Relaxed surfaces of Sr2AuBi (Fm-3m)

Miller indices refer to the conventional cell with roughly a = 8.0 Å. A slab's termination, or an adsorbate's site, needn't be the most stable one. Unless it was free, the lattice is the bulk crystal's, which may come from another functional.

A (111) slab (6 Au, 6 Bi and 12 Sr atoms), relaxed in r2SCAN:
24
Lattice="5.6358 0 0 0 9.7615 0 0 0 29.2048" pbc="T T F"
Au 0 9.754 8.092
Sr 2.818 8.329 8.774
Sr 0 3.065 8.912
Bi 0 6.416 9.764
Bi 2.818 1.71 10.025
Sr 2.818 4.937 11.193
Sr 0 9.704 11.187
Au 2.818 8.128 12.214
Au 0 3.282 12.261
Sr 0 6.473 13.412
Sr 2.818 1.66 13.452
Bi 0 0 14.602
Bi 2.818 4.881 14.602
Sr 0 3.288 15.793
Sr 2.818 8.102 15.753
Au 0 6.479 16.944
Au 2.818 1.633 16.99
Sr 0 0.058 18.018
Sr 2.818 4.824 18.012
Bi 2.818 8.051 19.18
Bi 0 3.346 19.44
Sr 0 6.697 20.293
Sr 2.818 1.432 20.43
Au 0 0.008 21.112

A (111) slab (3 Au, 3 Bi and 6 Sr atoms), relaxed in r2SCAN with the first 4 atoms held:
12
Lattice="5.6358 0 0 -2.8179 4.8807 0 0 0 28.0544" pbc="T T F"
Au 0 3.254 12.302
Sr 2.818 1.627 13.452
Bi 0 0 14.602
Sr 0 3.254 15.753
Au 0 0 8.073
Sr 0 3.254 8.589
Bi 2.818 1.627 10.02
Sr 0 0 11.116
Au 2.818 1.627 16.956
Sr 0 0 17.948
Bi 0 3.254 19.494
Sr 2.818 1.627 20.167

A (110) slab (6 Au, 6 Bi and 12 Sr atoms), relaxed in r2SCAN:
24
Lattice="5.6358 0 0 0 7.9702 0 0 0 29.4895" pbc="T T F"
Bi 0 3.985 7.587
Sr 2.818 2.033 7.764
Sr 2.818 5.938 7.764
Au 0 0 7.993
Au 2.818 3.985 10.424
Bi 2.818 0 10.517
Sr 0 2.021 10.497
Sr 0 5.95 10.497
Sr 2.818 1.991 13.336
Bi 0 3.985 13.343
Sr 2.818 5.979 13.336
Au 0 0 13.353
Bi 2.818 0 16.147
Au 2.818 3.985 16.136
Sr 0 1.994 16.153
Sr 0 5.976 16.153
Sr 2.818 1.965 18.993
Bi 0 3.985 18.973
Sr 2.818 6.006 18.993
Au 0 0 19.065
Au 2.818 3.985 21.496
Sr 0 1.952 21.725
Sr 0 6.018 21.725
Bi 2.818 0 21.902

A (331) slab (14 Au, 14 Bi and 28 Sr atoms), relaxed in r2SCAN:
56
Lattice="11.2716 0 0 2.8179 12.2829 0 0 0 28.1994" pbc="T T F"
Au 2.817 12.155 8.077
Sr 5.47 10.432 8.238
Sr 11.423 10.447 8.228
Bi 8.445 8.649 8.437
Bi 2.805 8.343 8.512
Sr 5.703 6.6 9.116
Sr 11.173 6.616 9.081
Au 2.911 4.618 9.804
Au 8.403 4.624 9.804
Sr 11.297 2.453 9.902
Sr 5.61 2.626 10.075
Bi 8.371 0.687 10.423
Bi 2.897 0.646 10.456
Sr 2.801 10.983 10.96
Sr 8.465 10.963 10.978
Au 5.621 9.066 11.267
Au 11.278 9.058 11.269
Sr 2.817 7.133 11.765
Sr 8.453 7.177 11.762
Bi 11.245 5.141 12.156
Bi 5.668 5.196 12.272
Sr 2.807 3.246 12.732
Sr 8.465 3.208 12.755
Au 11.262 1.309 13.145
Au 5.655 1.326 13.205
Sr 5.647 11.638 13.663
Sr 11.263 11.675 13.683
Bi 2.806 9.703 14.087
Bi 8.465 9.691 14.113
Sr 11.28 7.719 14.517
Sr 5.625 7.756 14.536
Au 2.799 5.785 14.995
Au 8.463 5.803 15.054
Sr 11.26 3.903 15.444
Sr 5.646 3.865 15.467
Bi 2.785 1.915 15.927
Bi 8.48 1.97 16.044
Sr 2.819 12.217 16.437
Sr 8.455 12.261 16.434
Au 5.651 10.328 16.933
Au 11.265 10.336 16.93
Sr 2.806 8.432 17.222
Sr 8.47 8.411 17.24
Bi 5.557 6.465 17.744
Bi 11.354 6.424 17.776
Sr 2.843 4.485 18.124
Sr 8.428 4.659 18.297
Au 5.542 2.493 18.396
Au 11.322 2.487 18.395
Sr 2.751 0.511 19.084
Sr 8.553 0.495 19.118
Bi 8.467 11.051 19.688
Bi 2.826 10.745 19.762
Sr 11.12 8.947 19.972
Sr 5.801 8.962 19.961
Au 8.454 7.239 20.123

A (321) slab (10 Au, 10 Bi and 20 Sr atoms), relaxed in r2SCAN:
40
Lattice="9.7615 0 0 3.2538 12.1747 0 0 0 24.9856" pbc="T T F"
Bi 6.246 6.203 7.672
Sr 4.777 9.254 7.716
Au 9.506 0.351 7.927
Sr 8.02 3.406 7.868
Bi 11.405 8.829 8.702
Sr 3.168 5.72 8.828
Sr 9.769 11.791 8.847
Au 4.938 2.694 9.12
Sr 8.26 8.027 9.617
Bi 6.597 11.178 9.722
Sr 1.714 1.998 9.821
Au 9.976 4.86 9.862
Au 4.921 7.826 10.762
Bi 8.077 1.797 10.868
Sr 6.363 4.835 10.972
Sr 3.293 10.891 10.952
Sr 11.488 7.496 11.94
Bi 3.11 4.347 12.05
Au 9.813 10.48 12.003
Sr 4.835 1.333 12.069
Bi 8.278 6.958 12.936
Sr 6.554 9.972 12.917
Au 1.576 0.825 12.982
Sr 9.661 3.809 13.046
Sr 8.095 0.414 14.033
Sr 5.025 6.47 14.014
Bi 3.311 9.508 14.117
Au 6.468 3.479 14.224
Au 11.174 6.446 15.124
Sr 9.675 9.307 15.164
Bi 4.791 0.127 15.264
Sr 3.129 3.278 15.369
Au 6.45 8.612 15.865
Sr 4.873 11.688 16.138
Sr 8.22 5.585 16.157
Bi 9.745 2.476 16.284
Sr 3.368 7.899 17.117
Au 11.644 10.954 17.059
Sr 6.612 2.051 17.269
Bi 5.142 5.102 17.313
